Relaxed structures: Fm-3m KI(100) on Pnma GeSe(001)

5 cells of KI(100) on 3 of GeSe(001), with [031] along [100]; the film is strained by +2.4% and −1.7% in the plane and +0.2% along its normal. The learned potential PET-MAD placed the film on the substrate, for up to three pairs of terminations. DFT then relaxed up to 6 Å on each side of the interface, with the rest of the substrate held and the rest of the film rigid, and the same atoms of each slab alone.

The interface (60 Ge, 30 I, 30 K and 60 Se atoms), relaxed in r2SCAN+rVV10:
180
Lattice="0 10.9043 0 -11.3563 0 0 0 0 57.6" pbc="T T F"
Ge -8.517 0.512 7.18
Ge -4.731 0.512 7.18
Ge -0.946 0.512 7.18
Se -10.409 1.534 8.54
Se -6.623 1.534 8.54
Se -2.838 1.534 8.54
Se -8.52 9.196 8.46
Se -4.735 9.196 8.46
Se -0.949 9.196 8.46
Ge -10.413 4.102 9.005
Ge -6.627 4.102 9.005
Ge -2.842 4.102 9.005
Ge -10.414 9.579 10.14
Ge -6.628 9.579 10.14
Ge -2.843 9.579 10.14
Se -8.52 3.809 10.674
Se -4.735 3.809 10.674
Se -0.949 3.809 10.674
Se -10.409 7.088 10.755
Se -6.623 7.088 10.755
Se -2.838 7.088 10.755
Ge -8.517 1.29 11.326
Ge -4.731 1.29 11.326
Ge -0.946 1.29 11.326
Ge -8.515 6.818 12.45
Ge -4.73 6.818 12.45
Ge -0.944 6.818 12.45
Se -10.41 1.612 13.012
Se -6.625 1.612 13.012
Se -2.839 1.612 13.012
Se -8.517 9.292 13.115
Se -4.732 9.292 13.115
Se -0.946 9.292 13.115
Ge -10.41 4.108 13.595
Ge -6.625 4.108 13.595
Ge -2.839 4.108 13.595
Ge -10.41 9.56 14.818
Ge -6.625 9.56 14.818
Ge -2.839 9.56 14.818
Se -8.517 3.84 15.297
Se -4.732 3.84 15.297
Se -0.946 3.84 15.297
Se -10.41 7.064 15.401
Se -6.625 7.064 15.401
Se -2.839 7.064 15.401
Ge -8.517 1.344 15.88
Ge -4.732 1.344 15.88
Ge -0.946 1.344 15.88
Ge -8.517 6.796 17.103
Ge -4.732 6.796 17.103
Ge -0.946 6.796 17.103
Se -10.41 1.612 17.583
Se -6.625 1.612 17.583
Se -2.839 1.612 17.583
Se -8.517 9.292 17.686
Se -4.732 9.292 17.686
Se -0.946 9.292 17.686
Ge -10.41 4.108 18.166
Ge -6.625 4.108 18.166
Ge -2.839 4.108 18.166
Ge -10.41 9.56 19.389
Ge -6.625 9.56 19.389
Ge -2.839 9.56 19.389
Se -8.517 3.84 19.869
Se -4.732 3.84 19.869
Se -0.946 3.84 19.869
Se -10.41 7.064 19.972
Se -6.625 7.064 19.972
Se -2.839 7.064 19.972
Ge -8.517 1.344 20.452
Ge -4.732 1.344 20.452
Ge -0.946 1.344 20.452
Ge -8.517 6.796 21.674
Ge -4.732 6.796 21.674
Ge -0.946 6.796 21.674
Se -10.41 1.612 22.154
Se -6.625 1.612 22.154
Se -2.839 1.612 22.154
Se -8.517 9.292 22.257
Se -4.732 9.292 22.257
Se -0.946 9.292 22.257
Ge -10.41 4.108 22.737
Ge -6.625 4.108 22.737
Ge -2.839 4.108 22.737
Ge -10.41 9.56 23.96
Ge -6.625 9.56 23.96
Ge -2.839 9.56 23.96
Se -8.517 3.84 24.44
Se -4.732 3.84 24.44
Se -0.946 3.84 24.44
Se -10.425 7.068 24.529
Se -6.608 7.068 24.54
Se -2.833 7.072 24.526
Ge -8.518 1.355 25.091
Ge -4.719 1.357 25.098
Ge -0.956 1.357 25.096
Ge -4.722 6.749 26.225
Ge -0.948 6.739 26.213
Ge -8.517 6.753 26.217
Se -10.418 1.619 26.795
Se -6.614 1.604 26.805
Se -2.838 1.644 26.822
Se -8.528 9.309 26.766
Se -4.706 9.307 26.836
Se -0.95 9.29 26.863
Ge -10.419 4.116 27.318
Ge -6.607 4.082 27.359
Ge -2.84 4.133 27.416
Ge -10.374 9.509 28.512
Ge -6.646 9.516 28.493
Ge -2.841 9.591 28.537
Se -6.626 6.961 28.68
Se -10.367 6.946 28.784
Se -8.539 3.715 28.995
Se -2.839 6.996 29.025
Se -0.925 3.744 29.084
Se -4.722 3.752 29.127
Ge -8.459 5.992 30.156
Ge -4.818 6.034 30.277
Ge -0.865 6 30.276
K -4.165 1.911 32.539
I -5.345 9.517 32.575
I -0.778 0.825 32.721
K -8.732 10.758 32.742
K -1.982 8.481 32.844
I -7.505 3.089 32.876
K -10.913 4.068 32.934
I -2.982 5.113 33.021
I -9.963 7.539 33.054
K -6.586 6.373 33.167
K -0.765 0.858 36.282
I -4.151 1.946 36.268
K -5.316 9.623 36.281
I -8.703 10.695 36.316
K -7.529 3.04 36.373
I -10.944 4.13 36.397
K -3.011 5.202 36.443
I -1.948 8.499 36.361
I -6.435 6.345 36.498
K -9.888 7.44 36.455
I -0.757 0.874 39.88
K -4.164 1.964 39.88
I -7.57 3.054 39.88
K -10.977 4.145 39.88
I -3.028 5.235 39.88
K -6.435 6.326 39.88
I -9.842 7.416 39.88
K -1.892 8.507 39.88
I -5.299 9.597 39.88
K -8.706 10.687 39.88
K -0.757 0.874 43.394
I -4.164 1.964 43.394
K -7.57 3.054 43.394
I -10.977 4.145 43.394
K -3.028 5.235 43.394
I -6.435 6.326 43.394
K -9.842 7.416 43.394
I -1.892 8.507 43.394
K -5.299 9.597 43.394
I -8.706 10.687 43.394
I -0.752 0.877 46.882
K -4.153 1.966 46.906
I -7.566 3.058 46.882
K -10.967 4.147 46.906
I -3.023 5.239 46.882
K -6.425 6.328 46.906
I -9.837 7.42 46.882
K -1.882 8.509 46.906
I -5.294 9.601 46.882
K -8.696 10.69 46.906
K -0.751 0.874 50.351
I -4.16 1.965 50.416
K -7.565 3.055 50.351
I -10.974 4.146 50.416
K -3.022 5.236 50.351
I -6.431 6.327 50.416
K -9.836 7.416 50.351
I -1.889 8.508 50.416
K -5.293 9.597 50.351
I -8.702 10.689 50.416

The strained slab of Fm-3m KI(100) alone (30 I and 30 K atoms), relaxed in r2SCAN+rVV10:
60
Lattice="0 10.9043 0 -11.3563 0 0 0 0 30.72" pbc="T T F"
I -0.737 0.898 6.581
K -4.142 1.987 6.647
I -7.551 3.078 6.581
K -10.956 4.168 6.647
I -3.008 5.259 6.581
K -6.413 6.348 6.647
I -9.822 7.44 6.581
K -1.871 8.529 6.647
I -5.279 9.621 6.581
K -8.684 10.71 6.647
K -0.737 0.895 10.091
I -4.146 1.986 10.116
K -7.55 3.076 10.091
I -10.959 4.166 10.116
K -3.008 5.256 10.091
I -6.417 6.347 10.116
K -9.822 7.437 10.091
I -1.874 8.528 10.116
K -5.279 9.618 10.091
I -8.688 10.709 10.116
I -0.74 0.896 13.603
K -4.147 1.986 13.603
I -7.554 3.076 13.603
K -10.961 4.167 13.603
I -3.012 5.257 13.603
K -6.419 6.348 13.603
I -9.826 7.438 13.603
K -1.876 8.529 13.603
I -5.283 9.619 13.603
K -8.69 10.709 13.603
K -0.74 0.896 17.116
I -4.147 1.986 17.116
K -7.554 3.076 17.116
I -10.961 4.167 17.116
K -3.012 5.257 17.116
I -6.419 6.348 17.116
K -9.826 7.438 17.116
I -1.876 8.529 17.116
K -5.283 9.619 17.116
I -8.69 10.709 17.116
I -0.736 0.899 20.605
K -4.137 1.989 20.629
I -7.549 3.08 20.605
K -10.951 4.17 20.629
I -3.007 5.261 20.605
K -6.408 6.35 20.629
I -9.821 7.442 20.605
K -1.866 8.531 20.629
I -5.278 9.623 20.605
K -8.68 10.712 20.629
K -0.735 0.896 24.074
I -4.144 1.987 24.139
K -7.549 3.077 24.074
I -10.957 4.168 24.139
K -3.006 5.258 24.074
I -6.415 6.349 24.139
K -9.82 7.439 24.074
I -1.872 8.53 24.139
K -5.277 9.619 24.074
I -8.686 10.711 24.139
